Relaxed crystal structures

Y6AgS4 (C2/m), relaxed in r2SCAN:
{"group": "C2/m", "cell": {"a": 6.715, "b": 12.122, "c": 6.693, "beta": 108.82}, "sites": [["Y", "4i", 0.2697, 0, 0.2323], ["Y", "8j", 0.247, 0.3207, 0.2457], ["Ag", "2c", 0, 0, 0.5], ["S", "4g", 0, 0.1606, 0], ["S", "4h", 0, 0.6637, 0.5]]}

AlGeTe (R-3m), relaxed in r2SCANh:
{"group": "R-3m", "cell": {"a": 4.064, "c": 36.402}, "sites": [["Al", "6c", 0, 0, 0.2453], ["Ge", "6c", 0, 0, 0.1779], ["Te", "6c", 0, 0, 0.3869]]}

BaLu2Se4 (Pnma), relaxed in r2SCAN:
{"group": "Pnma", "cell": {"a": 12.689, "b": 4.121, "c": 14.925}, "sites": [["Ba", "4c", 0.2396, 0.25, 0.1658], ["Lu", "4c", 0.0614, 0.25, 0.3911], ["Lu", "4c", 0.08, 0.25, 0.901], ["Se", "4c", 0.0853, 0.25, 0.5755], ["Se", "4c", 0.295, 0.25, 0.8426], ["Se", "4c", 0.377, 0.25, 0.5252], ["Se", "4c", 0.4741, 0.25, 0.2836]]}

TlPrS2 (R-3m), relaxed in r2SCAN:
{"group": "R-3m", "cell": {"a": 4.209, "c": 22.428}, "sites": [["Tl", "3a", 0, 0, 0], ["Pr", "3b", 0, 0, 0.5], ["S", "6c", 0, 0, 0.2357]]}

AgSc6S4 (Cmcm), relaxed in r2SCAN:
{"group": "Cmcm", "cell": {"a": 3.666, "b": 12.104, "c": 18.888}, "sites": [["Ag", "4c", 0, 0.1641, 0.25], ["Sc", "4a", 0, 0, 0], ["Sc", "4c", 0, 0.8428, 0.25], ["Sc", "8f", 0, 0.274, 0.0864], ["Sc", "8f", 0, 0.454, 0.6621], ["S", "8f", 0, 0.0891, 0.6228], ["S", "8f", 0, 0.3608, 0.5401]]}

SrLu2Se4 (Pnma), relaxed in r2SCAN:
{"group": "Pnma", "cell": {"a": 12.487, "b": 4.066, "c": 14.714}, "sites": [["Sr", "4c", 0.2393, 0.25, 0.1665], ["Lu", "4c", 0.0594, 0.25, 0.389], ["Lu", "4c", 0.0835, 0.25, 0.9026], ["Se", "4c", 0.0908, 0.25, 0.5757], ["Se", "4c", 0.2962, 0.25, 0.8333], ["Se", "4c", 0.3734, 0.25, 0.5303], ["Se", "4c", 0.4709, 0.25, 0.2845]]}
